Computed properties of PbNiPt2O6 (Cmmm)

This crystal was built from SrPdPt2O6 (Cmmm; itself a constructed crystal) by replacing Sr by Pb, then replacing Pd by Ni.

Method
We optimised the atoms and lattice with plane-wave r2SCAN in VASP, keeping the symmetry. We then ran PBEsol+SOC (VASP) on the result. For comparison we relaxed it with PBEsol (VASP).

Computing times, on virtual CPUs of a shared Intel Xeon server
Method | k-points | One run
r2SCAN (VASP) | 5×5×10 | not given
r2SCAN (GPAW) | 5×5×10 | 5.1 min on 8 CPUs
PBEsol (VASP) | 5×5×10 | not given
PBEsol+SOC (VASP) | 5×5×10 | not given
mTASK (VASP) | 5×5×10 | not given
LAK (VASP) | 5×5×10 | not given
HSE06 (VASP) | 3×3×6 | not given
PBEsol+DMFT (w2dynamics) | 10×6×6 | not given
One run is the wall time to compute the 10-atom cell from scratch, at fixed geometry with those k-points, plus any analysis of its bands, orbitals and charges, which differs between methods. DMFT's k-points and times are for primitive cells, which can have fewer atoms, and one run covers its bands and all the iterations of its loop.

The properties listed below are for a state with no moment on Ni. The density of states is a broadened average over interpolated bands, and can be 20% or more from the value at the Fermi level itself.

Structure
The crystal is orthorhombic (Cmmm). Its primitive cell in JSON:
{"lattice_angstrom": [[3.609, -5.0998, 0.0], [3.609, 5.0998, 0.0], [0.0, 0.0, 3.2737]], "species": ["O", "O", "O", "O", "O", "O", "Pb", "Ni", "Pt", "Pt"], "fractional": [[0.8307, 0.1693, 0.5], [0.1693, 0.8307, 0.5], [0.818, 0.5577, 0.0], [0.182, 0.4423, 0.0], [0.5577, 0.818, 0.0], [0.4423, 0.182, 0.0], [0.0, 0.0, 0.0], [0.5, 0.5, 0.0], [0.0, 0.5, 0.5], [0.5, 0.0, 0.5]]}

Properties
Property | Method and value
Formation energy (eV/atom) | r2SCAN gives −0.810, PBEsol gives −0.752
Volume per atom (Å³) | r2SCAN gives 12.05, PBEsol gives 11.91
Density of states at E_F (states/eV per atom) | r2SCAN gives 0.42, PBEsol gives 0.52, PBEsol+SOC gives 0.51

It has no band gap in r2SCAN, and the states at the Fermi level are mainly O p and Pt d. Local-orbital LDA in the program SIESTA disagrees on the formation energy, giving −1.028 eV/atom. Dynamical mean-field theory (PBEsol+DMFT in w2dynamics; U = 8.9 eV and J = 0.93 eV on Ni d; a static U of 8 eV on O p) describes the paramagnet at 600 K. Such results depend on U and J, and some true Mott insulators stay metals. The paramagnet is a metal whose carriers scatter off the localised d electrons of Ni, so no mass enhancement is given. It has unscreened d moments of up to 1.8 μB.

Stability
At 0 K, the machine-learned potential MACE-MPA-0 finds no imaginary vibration in a supercell of 20 atoms.